Relaxed surfaces of Ba3Ti2S6 (I4/mmm)

Miller indices refer to the conventional cell with roughly a = 4.9 Å, c = 24.6 Å. A slab's termination, or an adsorbate's site, needn't be the most stable one. Unless it was free, the lattice is the bulk crystal's, which may come from another functional.

A (001) slab (6 Ba, 12 S and 4 Ti atoms), relaxed in r2SCAN:
22
Lattice="6.8176 0 0 0 6.8176 0 0 0 25.5506" pbc="T T F"
S 0 0 7.87
S 3.409 3.409 7.87
Ba 3.409 0 8.539
Ba 0 3.409 8.539
Ti 0 0 10.139
Ti 3.409 3.409 10.139
S 1.704 1.704 10.659
S 5.113 1.704 10.659
S 1.704 5.113 10.659
S 5.113 5.113 10.659
Ba 3.409 0 12.775
Ba 0 3.409 12.775
S 1.704 1.704 14.892
S 5.113 1.704 14.892
S 1.704 5.113 14.892
S 5.113 5.113 14.892
Ti 0 0 15.412
Ti 3.409 3.409 15.412
Ba 3.409 0 17.011
Ba 0 3.409 17.011
S 0 0 17.68
S 3.409 3.409 17.68
